Relaxed crystal structures

AsSeCl (P21/c), relaxed in r2SCAN+rVV10:
{"group": "P2_1/c", "cell": {"a": 7.352, "b": 4.245, "c": 10.837, "beta": 92.81}, "sites": [["As", "4e", 0.8757, -0.0963, 0.1368], ["Se", "4e", 0.1299, 0.5357, 0.147], ["Cl", "4e", 0.6311, 0.5967, 0.1425]]}

Al3AsSe6 (P31m), relaxed in r2SCAN+rVV10:
{"group": "P31m", "cell": {"a": 6.583, "c": 6.928}, "sites": [["Al", "3c", 0.331, 0, 0.136], ["Se", "3c", 0.6649, 0, -0.0202], ["Se", "3c", 0.3445, 0, 0.4694], ["As", "1a", 0, 0, 0.581]]}

AsSeF (P21/c), relaxed in r2SCAN+rVV10:
{"group": "P2_1/c", "cell": {"a": 5.777, "b": 4.203, "c": 11.429, "beta": 116.12}, "sites": [["As", "4e", 0.2437, 0.2097, 0.3693], ["Se", "4e", 0.204, 0.5669, 0.1966], ["F", "4e", 0.2407, 0.5042, 0.4814]]}

Ba3As2Se6 (R3c), relaxed in r2SCAN+rVV10:
{"group": "R3c", "cell": {"a": 12.225, "c": 15.81}, "sites": [["Ba", "18b", 0.3796, -0.0006, 0.25], ["As", "6a", 0, 0, 0.1872], ["As", "6a", 0, 0, 0.9581], ["Se", "18b", 0.1864, 0.0234, 0.1172], ["Se", "18b", 0.8073, 0.9712, 0.8924]]}

AsSeF (Pmn21), relaxed in r2SCAN+rVV10:
{"group": "Pmn2_1", "cell": {"a": 12.109, "b": 8.106, "c": 4.237}, "sites": [["As", "4b", 0.1374, 0.9293, 0.863], ["As", "2a", 0, 0.4608, 0.3642], ["Se", "4b", 0.2276, 0.1826, -0.0058], ["Se", "2a", 0, 0.0684, 0.5308], ["F", "4b", 0.1046, 0.4851, 0.6429], ["F", "2a", 0, 0.6702, 0.2724]]}

As6O4Se5 (Pmn21), relaxed in r2SCAN+rVV10:
{"group": "Pmn2_1", "cell": {"a": 27.534, "b": 5.596, "c": 4.497}, "sites": [["As", "4b", 0.0612, 0.1291, 0.848], ["As", "4b", 0.1521, 0.4037, 0.3501], ["As", "4b", 0.2549, 0.1954, 0.1188], ["Se", "2a", 0, 0.3109, 0.5276], ["Se", "4b", 0.0879, 0.5176, 1.0124], ["Se", "4b", 0.1234, 0.0121, 0.4978], ["O", "4b", 0.1935, 0.2969, 0.0694], ["O", "4b", 0.2398, 0.895, 0.2402]]}

AsSeCl (P21/c), relaxed in r2SCAN+rVV10:
{"group": "P2_1/c", "cell": {"a": 5.715, "b": 4.216, "c": 14.648, "beta": 111.11}, "sites": [["As", "4e", 0.2256, 0.4323, 0.3418], ["Se", "4e", 0.2171, 0.806, 0.2141], ["Cl", "4e", 0.2082, 0.7515, 0.4614]]}

AsSeBr (P21/c), relaxed in r2SCAN+rVV10:
{"group": "P2_1/c", "cell": {"a": 5.809, "b": 4.26, "c": 15.389, "beta": 112.39}, "sites": [["As", "4e", 0.2224, 0.4334, 0.3392], ["Se", "4e", 0.2177, 0.8146, 0.2199], ["Br", "4e", 0.2003, 0.7643, 0.4625]]}

Al3AsSe3 (Cmc21), relaxed in r2SCAN+rVV10:
{"group": "Cmc2_1", "cell": {"a": 7.767, "b": 13.587, "c": 6.409}, "sites": [["Al", "4a", 0, 0.5856, 0], ["Al", "8b", 0.2648, 0.3336, 0.0096], ["As", "4a", 0, 0.5862, 0.3831], ["Se", "4a", 0, 0.0792, 0.3857], ["Se", "8b", 0.2645, 0.3361, 0.3926]]}
